Relaxed point defects in InLiMg14S15Se (P2/m)

Each is one defect in a periodic cell, named by the atoms that it adds and removes. Nearby atoms may have rearranged, and its site needn't be the most stable one. Unless it was free, the lattice is the bulk crystal's, which may come from another functional.

S in place of one Li atom (In2LiMg28S31Se2, charge +3), loosely relaxed in r2SCAN:
64
Lattice="6.0348 0 -8.5448 -3.0328 7.4107 -8.5452 3.0328 7.4107 8.5452" pbc="T T T"
S 4.486 7.408 -12.837
S 1.399 5.644 -11.755
Mg 3.045 7.36 -10.665
S 4.466 9.288 -9.653
S 4.491 5.518 -9.635
Mg 0.033 9.342 -9.537
S 1.49 7.414 -8.574
In 5.913 0.03 -8.36
S -1.524 5.624 -7.561
Mg 2.997 5.558 -7.453
Mg 2.996 9.263 -7.451
Mg -0.018 3.825 -6.473
S 4.564 7.409 -6.485
S 4.519 3.675 -6.428
Mg 0.07 7.421 -6.364
Mg 0.079 11.108 -6.396
S 4.536 11.137 -6.45
Mg 6.02 1.817 -5.383
S 1.479 5.523 -5.379
S 1.491 9.284 -5.372
S 1.618 1.74 -5.253
Mg 5.986 5.586 -5.338
Mg 5.983 9.232 -5.337
S 1.515 12.967 -5.348
Mg 5.98 12.992 -5.331
Se 7.486 3.659 -4.261
Mg 2.994 3.828 -4.296
Li 3.015 7.43 -4.281
Mg 2.995 11.071 -4.298
Se 7.535 11.139 -4.296
S 2.948 0.147 -4.029
S 4.331 1.671 -3.278
Mg 0.007 12.93 -3.283
S 4.549 5.5 -3.183
Mg 0.045 5.595 -3.227
Mg 0.05 9.225 -3.232
S 4.54 9.317 -3.194
S 1.675 0.02 -2.36
Mg 5.966 7.426 -2.212
S 1.518 3.681 -2.134
S 1.466 7.408 -2.077
S 1.506 11.131 -2.122
Mg 5.998 11.051 -2.101
Mg 6.104 3.899 -2.024
Mg 3.044 5.563 -1.102
S 7.648 5.644 -1.08
S 7.607 9.227 -1.08
Mg 3.045 9.256 -1.109
Mg 3.088 12.894 -1.048
Mg 0.006 3.734 -0.01
S 4.56 3.714 -0.023
In 0.009 7.412 0
S 4.557 7.411 -0.003
Mg 0.014 11.092 -0.011
S 4.546 11.088 0.026
S 1.513 1.823 1.01
S 1.536 5.522 1.069
Mg 6.005 5.553 1.111
S 1.572 9.285 1.091
Mg 6.028 9.262 1.069
Mg 3.034 7.362 2.132
S 7.51 7.41 2.187
S 1.535 7.41 4.273
Mg 2.996 9.297 5.315

S in place of one Li atom (In2LiMg28S31Se2, charge -1), relaxed in r2SCAN:
64
Lattice="6.0348 0 -8.5448 -3.0328 7.4107 -8.5452 3.0328 7.4107 8.5452" pbc="T T T"
Mg 2.943 5.61 -13.843
S 4.516 7.419 -12.804
Se 4.485 11.091 -12.8
S 1.536 5.503 -11.711
Mg 2.91 7.427 -10.751
S -1.567 7.403 -10.595
Mg 0.035 5.566 -9.67
S 4.513 1.915 -9.643
S 4.535 5.573 -9.602
S 4.503 9.272 -9.604
S 4.489 12.93 -9.626
S 1.53 3.737 -8.558
S 1.516 7.428 -8.551
In 6.028 7.43 -8.552
Mg 6.021 11.139 -8.533
S -1.467 5.547 -7.457
Mg 3.01 1.885 -7.435
Mg 2.999 5.575 -7.447
Mg 2.986 9.297 -7.436
S 4.67 0.039 -6.547
Mg -0.027 10.971 -6.498
S 4.571 3.75 -6.444
Mg 0.098 3.851 -6.422
Mg 0.048 7.415 -6.366
S 4.576 7.43 -6.442
S 4.56 11.127 -6.429
S 1.519 2.164 -5.394
Mg 5.947 1.826 -5.279
S 1.538 5.633 -5.343
Mg 6.014 5.6 -5.308
S 1.513 9.207 -5.339
Mg 6.018 9.248 -5.311
S 1.514 12.26 -5.166
Se -1.497 3.721 -4.267
Mg 3.058 3.751 -4.259
Li 3.021 7.402 -4.272
Mg 3.226 10.972 -4.139
Mg 0.126 1.827 -3.274
S 4.523 1.899 -3.171
Mg 0.063 5.603 -3.227
S 4.531 5.573 -3.197
Mg 0.06 9.248 -3.217
S 4.583 9.219 -3.17
Mg 0.053 12.972 -3.193
Mg 6.041 7.396 -2.157
S 1.524 3.739 -2.095
Mg 5.917 3.704 -2.149
S 1.496 7.419 -2.079
Mg 5.981 11.128 -2.137
S 1.52 11.068 -2.022
Mg 3.065 1.86 -1.126
Mg 3.077 5.573 -1.089
Mg 3.073 9.284 -1.072
S 4.552 7.454 -0.054
Mg 0.01 3.717 -0.011
S 4.558 3.743 0.014
S 1.548 1.876 1.05
S 1.59 5.585 1.101
S 1.512 9.308 1.077
Mg 5.978 5.652 1.226
Mg 2.953 7.583 2.09
S 4.871 6.902 3.304
S 1.527 7.415 4.289
In 3.045 7.409 8.499

S in place of one Li atom (In2LiMg28S31Se2, charge +2, atomic moments summing to 0.7 μB), relaxed in r2SCAN:
64
Lattice="6.0348 0 -8.5448 -3.0328 7.4107 -8.5452 3.0328 7.4107 8.5452" pbc="T T T"
Mg 3.032 9.229 -13.965
S 4.494 7.404 -12.822
Se 4.46 11.083 -12.784
Mg 3.019 7.293 -10.679
S -1.583 7.414 -10.586
S 4.451 9.263 -9.655
S 4.492 1.893 -9.629
S 4.517 5.515 -9.611
Mg -0.036 9.27 -9.543
S 1.493 7.409 -8.566
S 1.506 11.084 -8.603
S -1.532 5.592 -7.495
Mg 2.989 5.551 -7.458
Mg 2.986 9.257 -7.448
Mg 2.981 12.949 -7.442
Mg -0.064 3.896 -6.524
S 4.56 7.4 -6.47
S 4.507 3.68 -6.407
Mg 0.056 7.43 -6.362
Mg 0.096 11.101 -6.391
S 4.535 11.112 -6.443
S 1.481 5.528 -5.376
S 1.504 9.271 -5.356
S 1.492 12.931 -5.38
Mg 5.993 5.584 -5.328
Mg 5.982 9.226 -5.323
Mg 5.977 12.977 -5.314
S 1.692 1.718 -5.222
S 3.018 0.428 -4.275
Mg 3.016 3.911 -4.276
Li 3.015 7.459 -4.276
Mg 3.016 11.11 -4.276
S 4.338 1.719 -3.329
S 4.551 5.528 -3.174
Mg 0.04 5.585 -3.222
Mg 0.051 9.225 -3.227
S 4.528 9.272 -3.195
S 4.54 12.933 -3.17
Mg 0.056 12.977 -3.237
Mg 5.977 7.43 -2.189
Mg 5.936 11.101 -2.16
S 1.525 3.679 -2.144
S 1.473 7.4 -2.08
S 1.497 11.112 -2.108
Mg 6.097 3.896 -2.027
Mg 3.043 5.55 -1.092
S 7.564 5.591 -1.055
Mg 3.046 9.258 -1.103
Mg 3.051 12.95 -1.108
In -0.002 0.04 -0.004
Mg -0.001 3.72 -0.003
In -0.001 7.411 -0.003
S 4.539 7.409 0.015
Mg -0.001 11.104 -0.003
S 4.527 11.085 0.052
Mg 6.067 9.269 0.994
S 1.539 1.892 1.079
S 1.515 5.515 1.06
S 1.581 9.261 1.104
S 7.616 7.414 2.034
Mg 3.015 7.292 2.129
Se 1.572 11.084 4.235
S 1.538 7.404 4.271
Mg 3 9.229 5.415

S in place of one Mg atom (In2Li2Mg27S31Se2, charge +2), loosely relaxed in r2SCAN:
64
Lattice="6.0348 0 -8.5448 -3.0328 7.4107 -8.5452 3.0328 7.4107 8.5452" pbc="T T T"
S 1.586 9.339 -11.739
Mg 2.961 7.402 -10.731
Mg 0.012 5.559 -9.642
S 4.498 5.569 -9.63
S 4.508 9.296 -9.649
S 1.493 7.435 -8.545
In 6.033 7.397 -8.545
S 1.485 11.119 -8.5
Mg 2.976 5.556 -7.471
Mg 3.012 9.284 -7.541
S 4.479 7.467 -6.455
Mg 0.119 3.707 -6.389
S 4.526 3.708 -6.434
Mg -0.058 7.339 -6.448
S 4.478 11.118 -6.425
S 0.201 11.117 -6.056
Mg 5.947 1.768 -5.404
S 1.511 5.606 -5.364
Mg 5.946 5.648 -5.404
S 1.361 9.473 -5.386
S 1.36 12.764 -5.387
Mg 5.981 9.241 -5.335
Mg 5.981 12.995 -5.336
Se -1.416 11.12 -4.403
Mg 3.018 3.708 -4.291
S -1.513 7.433 -4.292
Se 7.539 11.118 -4.288
Li 3.184 0.226 -4.155
Li 3.182 7.191 -4.156
Mg 3.156 11.116 -4.17
Mg 0.044 1.834 -3.239
S 4.616 5.49 -3.195
Mg 0.044 5.581 -3.239
S 4.504 9.246 -3.214
S 4.502 12.991 -3.216
Mg 0.018 9.174 -3.106
Mg 5.995 7.422 -2.185
S 1.493 11.118 -2.158
Mg 5.938 11.118 -2.157
S 1.524 3.707 -2.135
S 1.501 7.416 -2.135
Mg 5.882 3.709 -1.984
Mg 3.032 1.874 -1.074
Mg 3.032 5.54 -1.075
S 7.542 5.53 -1.104
Mg 3.045 9.267 -1.097
S 7.533 9.255 -1.084
In 0.001 0.017 0.001
Mg 0.005 3.707 -0.015
S 4.526 7.39 0.001
Mg 0.002 11.118 0.002
S 4.52 11.118 -0.019
S 1.486 1.812 1.038
Mg 6.047 5.541 1.001
S 1.492 5.599 1.043
S 1.494 9.303 1.041
S 1.495 12.934 1.042
Mg 6.009 9.27 1.074
S 7.511 7.359 2.09
Mg 2.974 7.491 2.096
S 4.545 9.219 3.182
S 1.521 7.39 4.253
Mg 3.051 5.652 5.442
S 4.534 7.41 6.411

S in place of one Mg atom (In2Li2Mg27S31Se2, charge -2), loosely relaxed in r2SCAN:
64
Lattice="6.0348 0 -8.5448 -3.0328 7.4107 -8.5452 3.0328 7.4107 8.5452" pbc="T T T"
S 1.506 7.331 -14.826
Mg 2.952 5.619 -13.815
Li 0.006 7.404 -12.767
S 1.48 5.564 -11.705
S 1.518 9.288 -11.717
Mg 2.959 3.827 -10.73
Mg 2.966 7.511 -10.731
S 5.048 2.893 -9.807
S 4.451 5.84 -9.704
Mg 0.039 5.588 -9.627
S 4.534 9.33 -9.598
S 4.503 12.848 -9.583
S 1.548 3.695 -8.549
S 1.501 7.439 -8.549
S 1.496 11.113 -8.52
Mg 6.027 11.098 -8.543
In -2.919 7.344 -8.414
Mg 3.074 5.553 -7.501
Mg 2.996 9.273 -7.451
S -1.449 9.2 -7.427
Mg 2.983 12.967 -7.425
Mg 2.95 1.874 -7.236
Mg 0.157 3.737 -6.423
S 4.47 3.697 -6.359
S 4.564 7.446 -6.424
Mg 0.072 7.469 -6.376
Mg 0.053 11.129 -6.414
S 4.524 11.112 -6.401
Mg 5.993 1.868 -5.375
Mg 5.986 5.549 -5.396
S 1.52 5.614 -5.421
S 1.539 9.314 -5.334
Mg 6.016 9.254 -5.311
S 1.503 12.949 -5.315
Se -1.493 3.8 -4.415
Mg 3.076 3.765 -4.321
Li 3.025 7.417 -4.298
S -1.484 7.457 -4.291
Mg 3.023 11.131 -4.261
Mg 0.135 1.959 -3.244
Mg 0.095 5.624 -3.22
S 4.566 5.556 -3.224
Mg 0.059 9.256 -3.215
S 4.599 9.325 -3.157
S 1.71 3.831 -2.307
Mg 5.905 7.301 -2.28
S 1.458 0.052 -2.086
Mg 5.954 3.707 -2.124
S 1.538 7.473 -2.125
S 1.543 11.139 -2.109
Mg 2.981 1.94 -1.087
Mg 3.006 5.544 -1.06
Mg 3.093 9.265 -1.079
S 7.195 8.608 -0.679
S 4.447 7.331 0.033
In 0.04 7.376 0
S 1.557 12.914 1.043
S 1.55 5.618 1.144
S 1.527 9.297 1.059
Mg 3.035 7.367 2.185
S 4.49 9.25 3.204
Se 1.534 3.728 4.28
S 1.545 7.482 4.339
Mg 3.07 5.618 5.361

S in place of one Mg atom (In2Li2Mg27S31Se2, charge -4), loosely relaxed in r2SCAN:
64
Lattice="6.0348 0 -8.5448 -3.0328 7.4107 -8.5452 3.0328 7.4107 8.5452" pbc="T T T"
S 1.408 7.405 -14.764
Mg 2.974 5.632 -13.884
Li 0.096 7.343 -12.756
S 1.568 9.293 -11.718
S -1.346 7.385 -10.848
Mg 2.968 7.446 -10.711
S 5.577 2.637 -9.75
S 4.415 5.713 -9.662
S 4.441 12.844 -9.662
Mg -0.013 5.613 -9.614
S 4.545 9.308 -9.577
S 1.389 3.804 -8.536
In 6.025 7.338 -8.544
S 1.523 7.453 -8.533
S 1.533 11.141 -8.523
Mg 6.025 11.163 -8.539
Mg 3.017 5.532 -7.481
Mg 2.994 9.282 -7.442
S -1.264 9.275 -7.292
Mg 3.016 1.841 -7.204
S 4.468 3.714 -6.354
Mg 0.034 3.771 -6.415
Mg 0.055 7.432 -6.351
S 4.534 7.42 -6.389
Mg 0.088 11.127 -6.406
S 4.518 11.124 -6.42
Mg 6.042 1.844 -5.41
Mg 6.001 5.544 -5.394
S 1.496 5.59 -5.37
S 1.499 12.947 -5.359
S 1.564 9.304 -5.309
Mg 5.975 9.255 -5.31
Mg 3.093 3.749 -4.309
Li 3.013 7.44 -4.269
Se -1.493 11.138 -4.252
Mg 3.017 11.135 -4.27
Se 7.522 11.137 -4.277
S -1.48 7.422 -4.231
Mg 0.202 1.805 -3.315
S 4.57 5.575 -3.23
Mg 0.058 9.242 -3.211
S 4.459 9.289 -3.242
S 4.552 12.924 -3.183
Mg 0.07 13.035 -3.176
Mg 0.059 5.537 -3.14
S 1.774 3.826 -2.27
Mg 5.966 7.284 -2.233
Mg 5.96 3.703 -2.128
S 1.515 7.438 -2.125
S 1.507 11.126 -2.113
Mg 5.924 11.148 -2.108
Mg 2.985 1.905 -1.053
Mg 3.032 5.557 -1.054
Mg 3.058 9.292 -1.084
S 6.789 9.152 -0.916
In 0.051 0.183 -0.023
S 4.448 7.379 0.011
S 1.559 5.631 1.129
Mg 6.068 5.61 1.088
S 1.478 9.283 1.061
S 1.529 12.884 1.119
Mg 3.028 7.387 2.158
S 4.462 9.311 3.141
S 1.537 7.463 4.32

S in place of one Mg atom (In2Li2Mg27S31Se2, charge +1, atomic moments summing to 0.7 μB), loosely relaxed in r2SCAN:
64
Lattice="6.0348 0 -8.5448 -3.0328 7.4107 -8.5452 3.0328 7.4107 8.5452" pbc="T T T"
Mg 2.96 7.415 -10.726
Mg 0 5.564 -9.641
S 4.498 5.561 -9.624
S 4.531 9.25 -9.605
S 1.49 7.424 -8.539
Mg 6.032 11.121 -8.545
Mg 3.014 9.289 -7.553
Mg 2.981 5.559 -7.463
S -1.551 9.211 -7.515
Mg 0.102 3.707 -6.398
S 4.513 3.706 -6.439
Mg -0.058 7.347 -6.447
S 4.495 7.445 -6.44
S 4.492 11.116 -6.42
S 0.34 11.12 -6.108
Mg 5.974 1.824 -5.351
S 1.497 5.598 -5.366
Mg 5.973 5.592 -5.353
S 1.399 9.47 -5.394
S 1.4 12.767 -5.395
Mg 5.983 9.232 -5.336
Mg 5.982 13.004 -5.337
Mg 3.018 3.708 -4.285
S -1.514 7.426 -4.295
Se 7.539 11.119 -4.287
Li 3.157 0.197 -4.17
Se 7.483 3.708 -4.186
Li 3.156 7.219 -4.171
Mg 3.156 11.117 -4.17
S 4.546 1.878 -3.194
S 4.547 5.538 -3.194
Mg 0.04 5.589 -3.233
S 4.514 9.255 -3.203
S 4.513 12.981 -3.204
Mg -0.026 9.229 -3.134
S 1.486 7.434 -2.151
Mg 5.994 7.412 -2.181
S 1.509 3.706 -2.143
Mg 5.922 3.707 -2.145
S 1.506 11.117 -2.143
Mg 5.955 11.117 -2.141
Mg 3.045 1.883 -1.082
Mg 3.043 5.532 -1.083
S 7.56 5.574 -1.063
Mg 3.035 9.262 -1.095
S 7.534 9.264 -1.076
S 4.616 3.709 -0.116
In 0.003 0.015 -0.002
Mg 0.016 3.71 -0.003
In 0.005 7.392 0.001
S 4.523 7.399 0.006
S 4.518 11.12 -0.014
Mg 6.05 5.537 0.992
S 1.488 5.611 1.034
S 1.496 9.305 1.047
S 1.5 12.933 1.049
Mg 6.011 9.267 1.082
S 7.53 7.384 2.105
Mg 2.973 7.481 2.098
S 4.53 9.227 3.18
S 1.519 7.397 4.25
Mg 3.071 9.236 5.311
Mg 3.007 5.597 5.414
S 4.519 7.394 6.394

S in place of one Mg atom (In2Li2Mg27S31Se2, charge -1, atomic moments summing to 0.7 μB), loosely relaxed in r2SCAN:
64
Lattice="6.0348 0 -8.5448 -3.0328 7.4107 -8.5452 3.0328 7.4107 8.5452" pbc="T T T"
S 1.519 7.348 -14.865
Mg 2.952 5.604 -13.824
Li -0.003 7.399 -12.773
Mg 2.932 3.827 -10.751
Mg 2.939 7.493 -10.745
S 5.257 3.048 -9.677
S 4.444 5.773 -9.695
Mg 0.036 5.577 -9.628
S 4.526 9.3 -9.6
S 4.508 12.919 -9.584
S 1.558 3.699 -8.561
S 1.511 7.422 -8.548
S 1.5 11.12 -8.523
Mg 6.025 11.097 -8.547
In -2.924 7.328 -8.398
Mg 3.05 5.546 -7.472
S -1.441 9.183 -7.419
Mg 2.993 9.271 -7.448
Mg 2.988 12.965 -7.425
Mg 2.963 1.868 -7.251
Mg 0.138 3.719 -6.425
S 4.468 3.696 -6.355
S 4.562 7.427 -6.434
Mg 0.068 7.455 -6.369
Mg 0.056 11.123 -6.407
S 4.526 11.113 -6.411
Mg 5.996 1.874 -5.37
Mg 5.983 5.539 -5.398
S 1.508 5.592 -5.401
Mg 6.002 9.247 -5.329
S 1.533 9.302 -5.334
S 1.503 12.959 -5.326
Se -1.505 3.763 -4.365
Mg 3.06 3.735 -4.329
S -1.5 7.445 -4.276
Li 3.012 7.414 -4.296
Mg 3.009 11.129 -4.272
S 7.563 7.47 -4.218
Mg 0.104 1.908 -3.297
Mg 0.08 5.647 -3.251
S 4.527 1.877 -3.175
S 4.526 5.543 -3.203
Mg 0.055 9.254 -3.214
S 4.58 9.329 -3.172
S 4.496 12.98 -3.18
S 1.66 3.799 -2.26
Mg 5.897 7.319 -2.285
S 1.436 0.059 -2.073
Mg 5.94 3.705 -2.126
S 1.525 7.456 -2.109
S 1.531 11.141 -2.108
Mg 3.011 1.901 -1.062
Mg 3.082 9.281 -1.087
Mg 3.023 5.563 -1.038
S 7.263 8.77 -0.766
In 0.045 7.37 0.011
S 4.526 7.389 0.016
S 1.576 5.622 1.13
S 1.538 9.294 1.06
S 1.565 12.898 1.06
Mg 3.044 7.376 2.174
S 4.5 9.249 3.198
Se 1.523 3.731 4.292
Mg 3.076 5.615 5.351

S in place of one Mg atom (In2Li2Mg27S31Se2, charge -3, atomic moments summing to 0.6 μB), loosely relaxed in r2SCAN:
64
Lattice="6.0348 0 -8.5448 -3.0328 7.4107 -8.5452 3.0328 7.4107 8.5452" pbc="T T T"
S 1.482 7.435 -14.892
Mg 2.976 5.627 -13.872
Se 4.498 3.714 -12.797
Li 0.071 7.384 -12.79
S 1.57 9.278 -11.726
S -1.387 7.381 -10.761
Mg 2.984 7.431 -10.71
S 5.606 2.536 -9.667
S 4.421 5.672 -9.66
Mg -0.002 5.605 -9.616
S 4.55 9.307 -9.572
S 1.373 3.796 -8.524
In 6.032 7.313 -8.539
S 1.538 7.437 -8.534
S 1.549 11.148 -8.53
Mg 6.028 11.163 -8.541
Mg 3.023 5.521 -7.477
Mg 2.996 9.284 -7.439
S -1.271 9.213 -7.309
Mg 2.975 1.895 -7.228
Mg 0.024 3.764 -6.403
S 4.537 7.423 -6.411
Mg 0.082 11.127 -6.418
S 4.525 11.139 -6.421
S 4.475 3.708 -6.35
Mg 0.085 7.423 -6.337
Mg 6.051 1.863 -5.384
Mg 5.997 5.547 -5.395
S 1.49 5.578 -5.361
S 1.551 9.313 -5.318
Mg 5.972 9.255 -5.313
Mg 3.098 3.743 -4.303
Li 2.997 7.428 -4.278
Mg 3.005 11.139 -4.282
S -1.483 7.413 -4.24
Se -1.483 11.153 -4.247
Mg 0.178 1.81 -3.309
S 4.577 5.568 -3.221
Mg 0.052 9.239 -3.215
S 4.435 9.291 -3.249
S 4.525 12.949 -3.206
Mg 0.076 13.036 -3.186
Mg 0.067 5.528 -3.129
S 1.781 3.797 -2.259
Mg 5.938 7.309 -2.248
Mg 5.981 3.717 -2.126
S 1.494 7.435 -2.116
S 1.507 11.126 -2.115
Mg 5.869 11.159 -2.128
Mg 3.043 1.903 -1.062
S 7.53 5.534 -1.083
Mg 3.023 5.556 -1.054
Mg 3.037 9.28 -1.079
S 6.755 9.173 -0.935
In 0.117 0.182 -0.008
S 4.437 7.379 0.006
S 1.559 5.613 1.136
Mg 6.054 5.616 1.082
S 1.474 9.293 1.067
S 1.508 12.936 1.103
Mg 3.014 7.39 2.149
S 4.538 5.556 3.184
S 4.473 9.287 3.163
S 1.534 7.461 4.321

S in place of one In atom (InLi2Mg28S31Se2, charge +1), relaxed in r2SCAN:
64
Lattice="6.0348 0 -8.5448 -3.0328 7.4107 -8.5452 3.0328 7.4107 8.5452" pbc="T T T"
Se 4.518 3.701 -12.807
S 4.506 7.413 -12.803
Mg 2.951 7.416 -10.717
S -1.613 7.416 -10.526
S 4.648 1.725 -9.567
S 4.498 5.529 -9.611
Mg -0.007 5.566 -9.632
S 4.497 9.297 -9.614
S 1.504 3.708 -8.55
S 6.019 0.019 -8.536
S 1.49 7.413 -8.549
In 6.031 7.417 -8.548
Mg 2.993 1.856 -7.455
Mg 2.982 5.561 -7.448
Mg 2.983 9.267 -7.45
S 4.558 7.412 -6.463
Mg 0.146 3.637 -6.364
S 4.517 3.708 -6.43
Mg 0.026 7.405 -6.364
S 4.516 11.119 -6.425
Mg 0.163 11.214 -6.355
S 1.483 5.539 -5.369
S 1.475 9.288 -5.375
S 1.541 1.831 -5.334
Mg 5.978 1.822 -5.325
Mg 5.989 5.59 -5.325
Mg 5.988 9.234 -5.326
S 1.55 13.009 -5.329
Mg 5.984 13.003 -5.33
Mg 3.016 3.713 -4.274
Li 3.016 7.413 -4.274
Mg 3.017 11.115 -4.274
Li 2.99 0.012 -4.242
Mg 0.062 1.813 -3.22
S 4.49 1.825 -3.22
S 4.55 5.539 -3.176
Mg 0.045 5.591 -3.221
Mg 0.045 9.233 -3.22
S 4.556 9.286 -3.171
S 4.484 13.014 -3.224
Mg 5.878 3.628 -2.187
Mg 6.004 7.404 -2.187
Mg 5.862 11.218 -2.196
S 1.515 3.707 -2.119
S 1.477 7.411 -2.083
S 1.515 11.119 -2.123
Mg 3.032 1.849 -1.094
Mg 3.05 5.557 -1.098
Mg 3.048 9.268 -1.098
S 7.661 5.667 -1.034
Mg 0.002 3.709 0
S 4.529 3.705 -0.001
S 4.542 7.414 -0.002
Mg 0.001 11.125 0
S 1.386 1.732 1.027
S 1.406 13.068 1.042
S 1.533 5.533 1.064
Mg 6.031 5.559 1.082
S 1.533 9.29 1.065
S 7.659 7.415 1.959
Mg 3.084 7.416 2.17
Se 1.519 3.707 4.271
S 1.525 7.414 4.254
Mg 3.089 5.602 5.332

Se in place of one Li atom (In2LiMg28S30Se3, charge +1), relaxed in r2SCAN:
64
Lattice="6.0348 0 -8.5448 -3.0328 7.4107 -8.5452 3.0328 7.4107 8.5452" pbc="T T T"
S 4.505 7.413 -12.818
Mg 3.004 7.41 -10.682
S 4.469 1.917 -9.647
Mg -0.024 5.557 -9.59
S 4.491 5.551 -9.627
S 4.487 9.276 -9.63
S 1.499 3.708 -8.546
S 1.496 7.413 -8.548
Mg 2.986 5.557 -7.452
Mg 2.986 9.27 -7.452
S -1.471 5.503 -7.45
S 4.662 0.004 -6.605
S 4.554 7.413 -6.463
S 4.522 3.705 -6.423
Mg 0.044 3.777 -6.438
Mg 0.041 7.415 -6.37
Mg 0.051 11.06 -6.432
S 4.523 11.122 -6.424
Mg 6.024 1.828 -5.379
S 1.507 5.536 -5.356
S 1.507 9.291 -5.356
Mg 6.021 12.999 -5.376
S 1.591 1.787 -5.328
Mg 5.986 5.589 -5.324
Mg 5.985 9.237 -5.324
S 1.583 13.032 -5.334
Se 3.02 0.018 -4.271
Se -1.517 3.707 -4.276
Se 7.547 3.707 -4.273
Mg 3.015 3.778 -4.276
Li 3.016 7.416 -4.275
Mg 3.014 11.057 -4.276
Mg 0.009 1.827 -3.173
S 4.438 1.782 -3.226
S 4.526 5.534 -3.194
Mg 0.047 5.59 -3.226
Mg 0.047 9.237 -3.227
S 4.524 9.292 -3.196
S 4.447 13.037 -3.219
Mg 5.991 7.415 -2.18
S 1.51 3.705 -2.128
Mg 5.992 3.78 -2.11
S 1.478 7.413 -2.088
S 1.509 11.122 -2.126
Mg 5.984 11.055 -2.116
S 1.37 0.003 -1.945
S 7.504 5.504 -1.1
Mg 3.047 5.556 -1.099
Mg 3.047 9.27 -1.099
Mg 3.007 1.859 -1.042
In -0.001 0.005 -0.003
Mg -0.001 3.701 -0.002
S 4.533 3.706 -0.006
In -0.001 7.414 -0.003
S 4.536 7.413 -0.003
Mg -0.001 11.126 -0.002
Mg 6.056 5.557 1.041
Mg 6.057 9.27 1.037
S 1.564 1.918 1.097
S 1.542 5.551 1.077
S 1.544 9.274 1.078
Mg 3.031 7.409 2.133
S 1.526 7.413 4.268
Mg 3.045 5.588 5.369

Se in place of one Li atom (In2LiMg28S30Se3, charge +3), loosely relaxed in r2SCAN:
64
Lattice="6.0348 0 -8.5448 -3.0328 7.4107 -8.5452 3.0328 7.4107 8.5452" pbc="T T T"
Se 4.513 3.713 -12.823
S 4.489 7.413 -12.829
Mg 3.037 7.411 -10.663
Mg 0.021 5.524 -9.592
S 4.489 5.53 -9.635
S 4.487 9.298 -9.634
S 1.487 7.413 -8.562
In 6.014 0.007 -8.519
S 1.5 3.705 -8.544
S -1.555 5.618 -7.52
Mg 2.996 5.563 -7.45
Mg 2.994 9.262 -7.449
Mg 0.009 3.798 -6.457
S 4.565 7.414 -6.477
Mg 0.018 11.04 -6.451
S 4.523 3.682 -6.426
Mg 0.066 7.415 -6.355
S 4.524 11.141 -6.431
S 4.462 0.005 -6.329
S 1.485 5.525 -5.371
S 1.485 9.303 -5.371
S 1.58 1.785 -5.318
Mg 6.032 1.854 -5.343
Mg 5.987 5.593 -5.331
Mg 5.986 9.233 -5.329
Mg 6.027 12.973 -5.342
Se 3.008 0.01 -4.256
Se 7.543 3.703 -4.277
Mg 3.015 3.806 -4.276
Li 3.016 7.416 -4.275
Mg 3.015 11.026 -4.278
S 4.444 1.781 -3.229
Mg -0.008 1.863 -3.211
S 4.55 5.523 -3.182
Mg 0.047 5.593 -3.224
Mg 0.047 9.234 -3.224
S 4.547 9.304 -3.183
S 4.452 13.037 -3.223
S 1.585 0.003 -2.246
Mg 5.968 7.416 -2.199
S 1.51 3.684 -2.124
Mg 6.028 3.803 -2.088
S 1.465 7.413 -2.074
Mg 6.019 11.032 -2.093
S 1.511 11.142 -2.124
Mg 3.04 5.564 -1.103
Mg 3.04 9.262 -1.103
Mg 3.054 1.894 -1.042
S 7.594 5.62 -1.036
S 7.593 9.212 -1.038
Mg -0.002 3.736 -0.004
S 4.537 3.711 -0.002
In -0.001 7.411 -0.001
S 4.547 7.414 0.008
Mg 0.001 11.094 -0.004
S 1.477 1.802 1.025
Mg 6.015 9.296 1.044
S 1.547 5.526 1.081
Mg 6.016 5.533 1.051
S 1.546 9.297 1.081
Mg 2.998 7.409 2.112
S 4.606 5.623 3.223
S 1.545 7.413 4.278
Mg 3.028 5.552 5.332

Se in place of one Li atom (In2LiMg28S30Se3, charge -1), loosely relaxed in r2SCAN:
64
Lattice="6.0348 0 -8.5448 -3.0328 7.4107 -8.5452 3.0328 7.4107 8.5452" pbc="T T T"
S 4.5 7.397 -12.81
Se 0.1 7.26 -12.7
Mg 2.936 7.497 -10.727
S 4.46 5.545 -9.644
S 4.545 9.25 -9.577
S 4.48 12.92 -9.611
S 1.492 7.398 -8.554
In 6.017 0.004 -8.528
Mg 6.026 3.697 -8.546
In 6.028 7.412 -8.541
S 1.493 11.106 -8.545
Mg 6.036 11.114 -8.534
Mg 2.971 9.27 -7.454
Mg 3.007 1.844 -7.449
Mg 2.985 5.552 -7.445
Mg 2.946 12.957 -7.399
S 4.64 14.815 -6.562
Mg 0.02 10.945 -6.452
Mg 0.098 3.689 -6.382
S 4.518 3.711 -6.425
Mg 0.032 7.376 -6.369
S 4.534 7.406 -6.43
S 4.518 11.113 -6.409
Mg 6.004 12.996 -5.363
S 1.567 1.805 -5.325
Mg 5.951 1.825 -5.274
S 1.516 5.508 -5.345
Mg 5.992 5.583 -5.308
S 1.514 9.177 -5.344
Mg 5.976 9.229 -5.316
Se 7.55 3.705 -4.269
Li 3.011 7.407 -4.269
Mg 2.931 11.093 -4.324
Se 7.534 11.114 -4.255
Mg 3.072 3.7 -4.233
Mg 0.086 12.996 -3.273
Mg 0.049 1.81 -3.199
Mg 0.049 5.585 -3.224
S 4.502 5.642 -3.202
Mg 0.033 9.235 -3.229
S 4.509 9.321 -3.191
S 4.456 12.99 -3.209
S 4.743 2.142 -3.051
Mg 5.986 7.435 -2.172
S 1.505 3.704 -2.122
Mg 6.002 3.894 -2.094
S 1.486 7.409 -2.109
S 1.51 11.112 -2.117
Mg 5.976 11.059 -2.101
S 1.369 14.807 -1.945
Mg 3.077 1.848 -1.157
Mg 3.055 5.547 -1.086
Mg 3.038 9.263 -1.093
S 7.486 9.332 -1.1
Mg 3 12.963 -1.045
S 4.532 7.421 0.007
S 4.529 11.114 0
S 1.474 5.574 1.033
S 1.547 1.898 1.091
S 1.559 9.266 1.103
S 1.579 12.874 1.124
Mg 3.101 7.347 2.196
S 4.316 5.291 3.039
S 1.52 7.421 4.28
